Relaxed structures from a DFT study of these cases:
- C on O's site with added F near the interface of amorphous Al2O3 on amorphous InGaZnO4
- C on O's site near the interface of amorphous Al2O3 on amorphous InGaZnO4

They can include metastable forms and reference structures, such as a clean host or a free molecule. Learned potentials proposed many of the starting structures, and made any amorphous part.

A periodic cell (Al52CFGa20In20O157Zn20, charge +2, net moment 1 μB), relaxed in r2SCAN:
271
Lattice="11 0 0 0 11 0 0 0 25.6374" pbc="T T T"
O 7.579 9.497 0.227
Ga 8.285 3.771 0.322
O 0.285 9.938 0.261
In 2.575 3.964 0.492
Zn 6.971 0.279 0.669
Zn 3.565 0.533 0.674
O 5.693 7.201 0.663
Ga 5.697 5.316 1.077
O 8.962 5.34 1.115
In 3.563 7.508 1.093
In 9.412 9.098 1.066
O 5.883 3.239 1.18
In 10.937 6.164 1.175
O 1.383 7.73 1.15
O 3.844 5.382 1.343
O 3.119 2.216 1.618
O 9.073 2.661 1.6
Zn 10.972 2.921 1.644
O 3.351 9.804 1.576
O 0.433 1.004 1.761
Zn 1.474 9.643 1.863
O 0.921 4.495 2.194
O 5.838 0.288 2.341
O 8.802 10.625 2.456
Ga 5.774 2.116 2.565
O 9.655 7.563 2.568
O 6.386 5.558 2.871
Zn 8.449 5.836 2.972
Ga 10.379 0.314 3.081
O 4.253 7.697 3.116
Ga 2.825 2.014 3.395
Zn 8.808 2.868 3.484
O 0.414 9.752 3.529
In 4.291 9.876 3.46
O 1.053 6.751 3.782
O 7.12 2.088 3.861
O 4.57 2.684 3.891
Zn 4.951 4.691 3.929
Ga 1.327 4.899 3.969
Ga 10.734 8.02 4.016
O 2.924 0.352 4.104
In 7.366 10.897 4.108
O 9.365 4.515 4.254
In 6.008 7.307 4.289
O 1.657 3.007 4.369
Zn 2.865 7.157 4.356
O 6.026 9.365 4.448
O 10.085 1.468 4.489
O 3.194 5.203 4.586
O 7.916 6.863 4.985
Zn 1.641 10.249 5.043
O 2.987 8.881 5.218
O 8.753 10.012 5.439
Ga 5.725 2.384 5.455
O 6.136 4.215 5.524
Zn 0.052 2.949 5.589
O 10.664 8.14 5.841
O 6.495 0.807 5.937
O 0.807 4.851 5.889
In 8.273 4.959 5.937
O 5.055 6.862 6.16
In 2.749 3.928 6.276
In 9.756 0.488 6.443
O 4.15 2.287 6.622
In 8.616 8.21 6.576
Zn 0.262 6.478 6.716
O 0.836 10.732 6.762
O 9.71 2.573 7.045
In 3.845 8.295 7.021
O 1.477 2.456 7.152
Zn 5.691 5.37 7.234
Zn 2.669 0.844 7.295
O 9.37 6.268 7.364
O 1.733 7.579 7.638
O 4.046 10.363 7.7
In 6.256 10.726 7.67
O 7.391 4.386 7.784
O 6.95 8.733 7.793
Ga 0.779 9.185 7.794
O 3.959 4.541 7.955
O 8.384 0.369 8.091
In 8.036 2.506 8.47
Ga 4.478 2.639 8.475
O 10.081 9.05 8.564
O 6.051 1.716 8.684
In 0.194 2.966 8.71
Zn 8.526 5.488 8.982
O 4.101 8.065 9.156
O 3.169 1.399 9.284
O 5.895 5.973 9.368
O 1.856 9.644 9.374
O 9.443 3.817 9.615
Zn 2.186 7.53 9.644
Ga 4.272 5.233 9.691
In 6.27 7.995 9.659
Ga 3.823 9.882 9.655
O 10.944 1.164 9.761
In 9.335 10.898 9.894
O 1.627 3.912 9.974
O 5.702 10.146 10.002
Ga 9.987 7.946 10.07
O 8.341 7.084 10.15
Zn 1.565 0.295 10.264
O 4.483 3.472 10.27
O 0.441 6.893 10.336
Zn 6.208 1.024 10.544
O 8.086 1.517 10.543
Ga 2.846 2.701 10.673
O 3.138 6.14 10.878
O 9.834 9.404 11.264
In 1.054 5.277 11.477
In 9.189 2.933 11.591
O 3.32 9.752 11.652
O 2.066 1.472 11.771
Zn 7.791 6.458 11.939
O 5.935 7.442 12.13
O 5.346 1.368 12.177
O 10.914 3.737 12.328
O 8.115 4.647 12.331
Ga 4.31 6.507 12.362
Zn 4.7 10.606 12.658
O 9.901 1.211 12.812
O 3.418 3.884 12.76
C 4.481 4.564 12.944
Ga 0.708 1.213 12.973
Ga 9.857 8.999 13.066
O 8.33 7.886 13.207
Ga 2.3 9.143 13.162
O 0.573 8.208 13.267
O 5.478 4.033 13.546
O 3.319 7.518 13.451
Ga 5.962 2.152 13.648
O 1.005 5.547 13.591
Ga 6.604 8.359 13.719
O 1.233 10.665 13.805
O 7.712 2.501 13.935
F 3.619 0.622 14.001
Zn 3.07 2.407 14.006
Al 8.029 4.261 14.021
O 6.161 10.155 13.975
Al 0.205 4.057 14.108
O 1.129 2.502 14.26
Al 0.716 6.976 14.544
O 9.498 9.971 14.566
In 9.18 1.063 14.796
O 9.575 4.063 14.836
O 7.401 5.613 14.98
O 3.005 9.274 15.028
Al 3.583 7.579 15.343
O 5.755 7.661 15.263
O 5.46 1.61 15.382
O 4.093 5.792 15.399
O 10.201 7.215 15.424
Al 1.829 10.465 15.527
Al 6.125 10.947 15.603
O 3.16 3.369 15.753
O 1.939 6.835 15.751
Al 5.773 5.817 15.851
O 0.79 4.279 15.977
Al 2.509 5.104 16.045
Al 8.655 6.507 15.991
Al 9.854 8.956 15.982
O 7.766 0.318 16.191
Al 1.278 2.507 16.154
O 2.141 0.998 16.282
O 10.464 1.968 16.282
O 8.237 8.244 16.36
O 0.439 9.673 16.378
Al 4.665 2.799 16.498
Al 9.733 3.598 16.678
O 5.77 4.162 16.691
O 5.511 9.798 16.767
Al 6.55 8.284 16.935
O 8.044 2.838 17.198
O 8.908 5.182 17.15
O 3.933 7.73 17.282
O 6.652 6.429 17.369
Al 7.273 4.386 17.612
O 2.726 10.212 17.735
Al 7.864 1.173 17.766
O 2.54 5.219 17.827
O 4.259 1.96 17.948
Al 4.187 9.359 17.864
O 1.492 2.607 18.044
Al 0.982 9.613 18.098
Al 2.595 1.043 18.167
Al 2.738 6.901 18.329
O 10.286 3.528 18.467
O 1.372 7.963 18.55
O 6.457 0.572 18.637
O 10.208 9.128 18.614
O 9.318 0.849 18.723
Al 1.179 4.353 18.659
O 6.769 8.558 18.699
O 0.857 0.26 18.847
Al 10.864 1.84 18.79
O 0.109 5.762 18.866
Al 9.45 5.075 19.25
Al 7.213 6.841 19.154
O 7.483 4.756 19.321
O 8.949 6.856 19.337
Al 10.705 7.465 19.29
Al 5.096 1.536 19.507
O 4.559 9.37 19.637
Al 9.477 10.339 19.673
Al 6.377 10 19.814
O 3.312 0.915 19.911
O 3.465 6.761 19.938
O 1.893 4.268 20.345
O 5.955 6.414 20.331
O 0.448 1.963 20.5
O 5.991 2.827 20.451
O 7.987 10.241 20.52
Al 0.988 0.224 20.753
Al 6.154 4.649 20.797
Al 4.85 7.785 20.752
O 2.057 9.771 20.844
O 5.557 0.377 20.884
O 9.794 4.716 20.956
O 0.118 7.486 21.013
Al 3.75 10.481 20.969
Al 2.964 5.508 21.07
O 10.437 10.434 21.105
O 6.222 8.799 21.439
Al 1.325 3.045 21.516
O 4.388 4.598 21.629
Al 6.606 1.68 21.834
Al 1.665 8.198 21.792
Al 0.07 5.809 21.85
O 3.625 8.284 22.01
Al 7.598 9.645 22.146
O 1.845 6.311 22.17
O 8.274 2.366 22.254
O 7.193 4.888 22.297
Al 8.872 4.224 22.407
O 1.022 0.497 22.549
O 2.712 2.488 22.515
O 0.468 4.03 22.663
O 3.872 10.954 22.77
Al 4.16 3.41 22.93
Al 10.611 10.274 22.895
O 6.978 0.123 23.007
O 9.065 9.103 22.995
O 5.622 2.435 23.129
O 9.777 5.967 23.096
Al 2.487 0.887 23.329
O 0.768 8.886 23.286
O 5.022 6.452 23.582
Al 4.142 7.922 23.646
Al 6.58 5.784 23.713
Al 9.273 7.49 23.776
Al 5.352 10.841 23.756
Al 8.725 1.756 23.879
O 10.013 0.559 24.198
O 9.322 3.57 24.209
O 7.575 7.19 24.202
O 5.361 9.135 24.253
Al 0.104 3.966 24.353
O 4.073 3.509 24.694
O 2.823 8.048 24.774
O 2.154 0.558 24.981
Al 5.722 2.665 25.023
Al 1.046 8.416 25.027
O 6.695 4.629 25.096
O 5.206 0.834 25.232
O 7.511 1.974 25.174
O 0.997 5.182 25.232
O 10.266 7.687 25.239
Al 6.555 8.242 25.218
O 0.593 2.605 25.359
Al 0.455 0.768 25.525

A periodic cell (Al52CFGa20In20O157Zn20, charge +1), relaxed in r2SCAN:
271
Lattice="11 0 0 0 11 0 0 0 25.6374" pbc="T T T"
O 7.597 9.484 0.221
Ga 8.289 3.761 0.336
O 0.301 9.929 0.257
In 2.577 3.95 0.497
Zn 6.99 0.265 0.669
Zn 3.582 0.522 0.689
O 5.702 7.184 0.652
Ga 5.706 5.3 1.071
O 8.972 5.329 1.123
In 3.569 7.493 1.094
O 1.392 7.72 1.141
In 9.43 9.084 1.073
O 5.895 3.219 1.178
In 10.949 6.152 1.182
O 3.855 5.366 1.334
O 3.121 2.206 1.616
O 9.078 2.65 1.606
O 3.37 9.784 1.566
Zn 10.976 2.909 1.66
O 0.44 0.994 1.764
Zn 1.495 9.634 1.863
O 0.946 4.48 2.184
O 5.843 0.269 2.315
O 8.827 10.61 2.45
Ga 5.801 2.09 2.563
O 9.685 7.545 2.564
O 6.406 5.519 2.854
Zn 8.485 5.806 3.003
Ga 10.4 0.294 3.095
O 4.268 7.669 3.101
Ga 2.829 2.003 3.397
Zn 8.821 2.843 3.503
O 0.442 9.737 3.526
In 4.311 9.851 3.458
O 1.101 6.738 3.756
O 7.142 2.041 3.859
O 4.583 2.656 3.878
Zn 4.971 4.651 3.907
Ga 1.361 4.887 3.965
Ga 10.775 7.997 4.006
O 2.936 0.334 4.082
In 7.391 10.868 4.107
In 6.048 7.267 4.245
O 9.419 4.482 4.259
O 1.668 3.003 4.367
Zn 2.907 7.135 4.372
O 6.079 9.31 4.367
O 10.109 1.458 4.491
O 3.232 5.179 4.598
O 7.948 6.802 4.974
Zn 1.667 10.235 5.052
O 3.028 8.876 5.201
Ga 5.704 2.332 5.451
O 6.203 4.139 5.482
O 8.777 10.023 5.454
Zn 0.058 2.97 5.58
O 10.687 8.13 5.822
O 6.376 0.71 5.884
O 0.839 4.875 5.884
In 8.361 4.914 5.985
O 5.064 6.848 6.113
In 2.751 3.965 6.33
In 9.781 0.513 6.462
In 8.638 8.195 6.55
O 4.138 2.333 6.642
Zn 0.296 6.494 6.733
O 0.874 10.738 6.771
O 9.648 2.67 7.004
Zn 5.667 5.282 7.036
In 3.889 8.299 7.011
O 1.455 2.485 7.155
Zn 2.658 0.852 7.308
O 9.414 6.262 7.369
O 1.774 7.587 7.63
O 4.042 10.35 7.717
In 6.263 10.72 7.682
O 7.317 4.507 7.844
O 6.951 8.705 7.757
Ga 0.823 9.198 7.823
O 4.075 4.597 8.035
O 8.373 0.409 8.068
Ga 4.476 2.638 8.505
In 8.015 2.569 8.473
O 10.122 9.069 8.576
O 6.055 1.726 8.663
In 0.183 3.02 8.713
Zn 8.544 5.555 9.01
O 4.162 8.006 9.144
O 3.14 1.419 9.271
O 1.896 9.622 9.408
O 9.436 3.867 9.609
Zn 2.244 7.455 9.612
O 10.923 1.182 9.703
In 6.337 8.029 9.66
Ga 3.841 9.833 9.674
Ga 4.441 5.193 9.807
In 9.313 10.912 9.882
O 1.637 3.916 10.008
O 6.04 5.993 10.045
O 5.718 10.154 9.968
Ga 10.056 7.982 10.102
Zn 1.532 0.304 10.205
O 8.406 7.153 10.158
O 4.497 3.404 10.315
O 0.502 6.905 10.356
Zn 6.22 1.04 10.537
O 8.096 1.566 10.516
Ga 2.83 2.682 10.704
O 3.194 6.101 10.922
O 9.898 9.447 11.286
In 1.091 5.292 11.514
In 9.187 2.977 11.579
O 3.393 9.645 11.691
O 2.026 1.419 11.756
Zn 7.578 6.415 11.826
O 5.453 1.264 12.214
O 5.924 7.702 12.171
O 10.929 3.744 12.335
O 8.138 4.675 12.346
Ga 4.344 6.742 12.267
Zn 4.792 10.531 12.664
O 9.865 1.254 12.831
O 3.508 3.739 12.845
O 5.242 5.118 12.892
Ga 0.674 1.191 12.969
C 4.745 3.976 13.099
Ga 9.839 8.955 13.064
O 8.35 7.81 13.21
Ga 2.3 9.132 13.18
O 0.571 8.191 13.3
O 3.27 7.461 13.492
Ga 5.871 2.327 13.607
O 1.035 5.524 13.637
Ga 6.681 8.381 13.781
O 1.223 10.655 13.815
F 3.634 0.526 13.983
O 7.641 2.573 13.976
Al 8.081 4.29 14.029
O 6.215 10.151 14.032
Zn 3.034 2.282 14.091
Al 0.218 4.037 14.114
O 1.105 2.471 14.279
Al 0.721 6.96 14.572
O 9.483 9.971 14.55
In 9.123 1.079 14.788
O 9.599 4.06 14.854
O 7.395 5.589 15.014
O 2.979 9.243 15.056
O 5.76 7.655 15.292
O 5.418 1.641 15.365
O 10.199 7.207 15.449
Al 3.572 7.552 15.365
O 4.088 5.776 15.456
Al 1.809 10.447 15.531
Al 6.103 10.992 15.603
O 3.138 3.351 15.789
O 1.929 6.816 15.8
Al 5.77 5.826 15.876
O 0.776 4.255 16.018
Al 8.647 6.508 16.013
Al 9.845 8.956 15.957
Al 2.504 5.082 16.067
O 7.748 0.341 16.207
Al 1.257 2.485 16.175
O 2.14 0.982 16.281
O 10.447 1.95 16.304
O 8.231 8.253 16.361
O 0.419 9.672 16.395
Al 4.658 2.799 16.515
Al 9.751 3.599 16.69
O 5.764 4.162 16.717
O 5.502 9.822 16.777
Al 6.542 8.302 16.935
O 8.053 2.845 17.221
O 8.921 5.182 17.17
O 3.937 7.73 17.302
O 6.67 6.43 17.385
Al 7.278 4.388 17.617
Al 7.866 1.181 17.782
O 2.715 10.207 17.755
O 2.539 5.204 17.852
Al 4.182 9.363 17.867
O 4.256 1.947 17.963
O 1.49 2.586 18.061
Al 0.97 9.605 18.112
Al 2.593 1.033 18.18
Al 2.732 6.894 18.33
O 10.295 3.524 18.486
O 1.369 7.957 18.562
O 10.21 9.123 18.65
O 6.463 0.575 18.656
O 9.314 0.849 18.746
Al 1.171 4.342 18.668
O 6.77 8.563 18.702
Al 10.862 1.832 18.803
O 0.849 0.251 18.863
O 0.109 5.758 18.884
Al 7.215 6.846 19.157
O 7.487 4.749 19.331
Al 9.449 5.072 19.258
Al 10.705 7.461 19.306
O 8.948 6.854 19.354
Al 5.095 1.53 19.519
O 4.559 9.367 19.643
Al 9.479 10.339 19.692
Al 6.377 10 19.82
O 3.307 0.907 19.927
O 3.464 6.756 19.942
O 5.956 6.41 20.331
O 1.892 4.257 20.353
O 0.447 1.956 20.515
O 5.994 2.819 20.458
O 7.986 10.236 20.532
Al 0.99 0.217 20.765
Al 6.162 4.643 20.795
Al 4.85 7.78 20.752
O 5.555 0.37 20.894
O 2.054 9.76 20.852
O 9.797 4.707 20.964
O 0.118 7.477 21.028
Al 3.748 10.469 20.979
Al 2.967 5.499 21.068
O 10.435 10.437 21.125
O 6.224 8.789 21.442
Al 1.33 3.035 21.526
O 4.391 4.588 21.625
Al 6.611 1.671 21.84
Al 1.668 8.189 21.799
Al 0.075 5.797 21.857
O 3.629 8.281 22.012
O 1.852 6.301 22.173
Al 7.6 9.633 22.154
O 8.28 2.355 22.258
O 7.198 4.88 22.297
Al 8.876 4.216 22.413
O 2.72 2.482 22.52
O 1.033 0.489 22.561
O 0.473 4.022 22.669
O 3.874 10.943 22.777
Al 4.168 3.406 22.933
Al 10.617 10.268 22.909
O 6.979 0.112 23.01
O 9.069 9.093 23
O 5.63 2.431 23.13
O 9.78 5.957 23.101
Al 2.497 0.883 23.34
O 0.774 8.878 23.29
O 5.027 6.438 23.569
Al 4.151 7.91 23.645
Al 6.585 5.774 23.714
Al 9.279 7.481 23.781
Al 5.356 10.827 23.759
Al 8.736 1.752 23.884
O 10.019 0.551 24.203
O 9.326 3.562 24.21
O 7.58 7.179 24.199
O 5.371 9.121 24.253
Al 0.107 3.959 24.36
O 4.081 3.502 24.696
O 2.831 8.034 24.768
O 2.168 0.558 24.991
Al 5.729 2.651 25.025
Al 1.055 8.405 25.03
O 6.704 4.616 25.092
O 5.21 0.825 25.225
O 7.519 1.96 25.173
O 1.003 5.176 25.228
O 10.274 7.677 25.238
Al 6.567 8.233 25.221
O 0.594 2.597 25.362
Al 0.468 0.761 25.536

A periodic cell (Al52CFGa20In20O157Zn20, charge +1), relaxed in r2SCAN:
271
Lattice="11 0 0 0 11 0 0 0 25.6374" pbc="T T T"
O 7.589 9.497 0.21
O 0.294 9.935 0.246
Ga 8.284 3.775 0.324
In 2.571 3.96 0.491
O 5.693 7.193 0.642
Zn 6.996 0.28 0.685
Zn 3.576 0.532 0.682
Ga 5.695 5.309 1.074
O 8.962 5.346 1.104
In 3.565 7.507 1.091
O 1.387 7.73 1.136
In 9.421 9.098 1.061
O 5.884 3.235 1.171
In 10.942 6.162 1.182
O 3.842 5.383 1.319
O 3.117 2.215 1.613
O 9.073 2.663 1.592
Zn 10.971 2.915 1.648
O 3.357 9.796 1.565
O 0.428 0.998 1.751
Zn 1.48 9.642 1.86
O 0.93 4.487 2.18
O 5.835 0.291 2.326
O 8.799 10.635 2.429
Ga 5.78 2.118 2.564
O 9.661 7.563 2.553
O 6.386 5.546 2.857
Zn 8.45 5.837 2.974
Ga 10.377 0.308 3.079
O 4.255 7.688 3.106
Ga 2.827 2.015 3.395
Zn 8.817 2.865 3.487
O 0.413 9.747 3.517
In 4.288 9.867 3.461
O 1.059 6.747 3.747
O 7.127 2.086 3.852
O 4.572 2.681 3.884
Zn 4.96 4.689 3.941
Ga 1.325 4.896 3.964
Ga 10.737 8.011 4.008
O 2.913 0.345 4.083
In 7.369 10.897 4.105
O 9.383 4.519 4.235
In 6.013 7.298 4.287
O 1.652 3.007 4.359
Zn 2.868 7.151 4.354
O 6.038 9.354 4.415
O 10.087 1.47 4.476
O 3.195 5.2 4.575
O 7.928 6.85 4.963
Zn 1.639 10.242 5.043
O 2.995 8.88 5.204
O 8.765 10.014 5.419
Ga 5.72 2.383 5.458
O 6.144 4.208 5.518
Zn 0.059 2.949 5.59
O 10.67 8.134 5.827
O 6.464 0.79 5.915
O 0.811 4.863 5.878
In 8.297 4.949 5.935
O 5.051 6.854 6.15
In 2.748 3.946 6.285
In 9.761 0.491 6.442
O 4.143 2.297 6.618
In 8.62 8.21 6.561
Zn 0.268 6.484 6.73
O 0.845 10.735 6.763
O 9.7 2.592 7.029
In 3.851 8.297 7.018
O 1.473 2.466 7.146
Zn 5.703 5.376 7.232
Zn 2.668 0.849 7.287
O 9.377 6.272 7.36
O 1.74 7.586 7.641
O 4.041 10.365 7.699
In 6.253 10.732 7.668
O 7.389 4.399 7.781
O 6.945 8.736 7.771
Ga 0.791 9.196 7.81
O 3.969 4.548 7.964
O 8.378 0.382 8.082
In 8.031 2.517 8.468
Ga 4.475 2.647 8.474
O 10.087 9.056 8.568
O 6.044 1.72 8.678
In 0.187 2.98 8.704
Zn 8.524 5.501 8.979
O 4.106 8.063 9.158
O 3.155 1.415 9.276
O 5.915 5.979 9.389
O 1.861 9.654 9.391
O 9.441 3.832 9.614
Zn 2.2 7.525 9.647
Ga 4.292 5.237 9.702
In 6.288 8.009 9.651
Ga 3.822 9.879 9.656
O 10.925 1.192 9.794
In 9.32 10.898 9.893
O 1.623 3.921 9.979
O 5.69 10.155 10.018
Ga 10 7.953 10.076
O 8.354 7.091 10.159
Zn 1.552 0.315 10.253
O 4.485 3.472 10.28
O 0.461 6.906 10.354
Zn 6.203 1.03 10.543
O 8.078 1.528 10.546
Ga 2.841 2.709 10.667
O 3.153 6.137 10.895
O 9.857 9.408 11.277
In 1.062 5.283 11.486
In 9.202 2.938 11.575
O 3.327 9.73 11.675
O 2.083 1.476 11.785
Zn 7.795 6.451 11.934
O 5.352 1.364 12.193
O 5.945 7.427 12.166
O 10.921 3.738 12.336
O 8.119 4.639 12.344
Ga 4.319 6.5 12.375
Zn 4.716 10.594 12.652
O 9.9 1.22 12.825
O 3.429 3.882 12.785
Ga 0.707 1.207 12.965
C 4.491 4.561 12.969
Ga 9.863 8.986 13.068
O 8.345 7.864 13.231
Ga 2.307 9.13 13.167
O 0.582 8.198 13.292
O 3.32 7.5 13.474
O 5.488 4.027 13.575
O 1.024 5.533 13.615
Ga 5.969 2.146 13.662
Ga 6.616 8.346 13.729
O 1.234 10.661 13.807
F 3.63 0.598 14.021
Zn 3.072 2.38 13.987
O 7.713 2.494 13.973
Al 8.035 4.25 14.03
O 6.172 10.142 13.988
Al 0.21 4.045 14.111
O 1.132 2.49 14.269
Al 0.729 6.964 14.559
O 9.504 9.96 14.572
In 9.186 1.054 14.801
O 9.584 4.063 14.847
O 7.408 5.596 15.001
O 3 9.26 15.046
O 5.763 7.647 15.28
O 5.465 1.598 15.398
O 4.096 5.779 15.417
O 10.214 7.202 15.443
Al 3.586 7.566 15.353
Al 1.823 10.458 15.52
Al 6.131 10.936 15.608
O 3.158 3.351 15.756
O 1.944 6.822 15.776
Al 5.778 5.804 15.861
O 0.789 4.264 15.999
Al 8.667 6.494 15.994
Al 9.859 8.944 15.982
Al 2.512 5.088 16.052
O 7.773 0.305 16.201
Al 1.288 2.493 16.157
O 2.142 0.98 16.294
O 10.471 1.956 16.298
O 8.245 8.229 16.371
O 0.441 9.665 16.387
Al 4.665 2.787 16.502
Al 9.749 3.594 16.681
O 5.77 4.149 16.706
O 5.518 9.788 16.775
Al 6.556 8.271 16.938
O 8.054 2.833 17.206
O 8.918 5.175 17.164
O 3.94 7.72 17.292
O 6.655 6.415 17.383
Al 7.279 4.378 17.615
Al 7.869 1.168 17.769
O 2.548 5.204 17.836
O 2.732 10.201 17.758
Al 4.193 9.349 17.868
O 4.259 1.948 17.955
O 1.5 2.595 18.051
Al 0.989 9.604 18.103
Al 2.598 1.03 18.173
Al 2.74 6.89 18.328
O 10.296 3.521 18.474
O 6.463 0.565 18.641
O 1.375 7.953 18.554
O 10.215 9.12 18.625
O 9.321 0.843 18.73
Al 1.18 4.341 18.658
O 6.777 8.549 18.702
Al 10.87 1.831 18.787
O 0.858 0.251 18.852
O 0.114 5.755 18.867
Al 9.455 5.067 19.25
Al 7.218 6.832 19.157
O 7.489 4.744 19.326
O 8.953 6.847 19.345
Al 10.709 7.457 19.293
Al 5.098 1.524 19.511
O 4.567 9.359 19.641
Al 9.483 10.334 19.678
Al 6.383 9.991 19.815
O 3.314 0.904 19.92
O 3.469 6.753 19.939
O 1.894 4.262 20.346
O 5.959 6.403 20.331
O 5.995 2.816 20.45
O 0.451 1.957 20.501
O 7.992 10.233 20.522
Al 0.994 0.219 20.755
Al 6.159 4.638 20.794
Al 4.857 7.776 20.754
O 2.056 9.761 20.841
O 5.561 0.366 20.885
O 9.801 4.706 20.956
O 0.122 7.477 21.015
Al 3.752 10.464 20.975
Al 2.968 5.5 21.067
O 10.441 10.433 21.109
O 6.232 8.787 21.438
Al 1.328 3.038 21.517
O 4.391 4.584 21.62
Al 6.611 1.67 21.834
Al 1.668 8.192 21.791
Al 0.076 5.8 21.852
O 3.631 8.29 22.005
Al 7.602 9.637 22.149
O 8.278 2.358 22.25
O 1.854 6.307 22.168
O 7.197 4.881 22.293
Al 8.874 4.219 22.405
O 1.032 0.49 22.55
O 2.717 2.482 22.51
O 0.478 4.028 22.663
O 3.877 10.948 22.771
Al 4.164 3.402 22.928
Al 10.617 10.271 22.898
O 6.981 0.115 23.004
O 9.071 9.098 22.992
O 5.626 2.429 23.124
O 9.778 5.962 23.091
Al 2.495 0.884 23.331
O 0.774 8.881 23.28
O 5.025 6.448 23.548
Al 4.148 7.918 23.64
Al 6.581 5.78 23.707
Al 9.276 7.484 23.775
Al 5.357 10.837 23.76
Al 8.732 1.757 23.878
O 10.017 0.558 24.191
O 9.325 3.568 24.199
O 7.576 7.186 24.192
O 5.367 9.129 24.246
Al 0.105 3.966 24.353
O 4.074 3.503 24.688
O 2.828 8.042 24.762
O 2.164 0.561 24.983
Al 5.725 2.659 25.022
Al 1.051 8.41 25.024
O 6.696 4.624 25.084
O 5.21 0.832 25.227
O 7.515 1.97 25.168
O 0.995 5.185 25.225
O 10.271 7.684 25.231
Al 6.563 8.241 25.215
O 0.594 2.602 25.352
Al 0.463 0.766 25.525
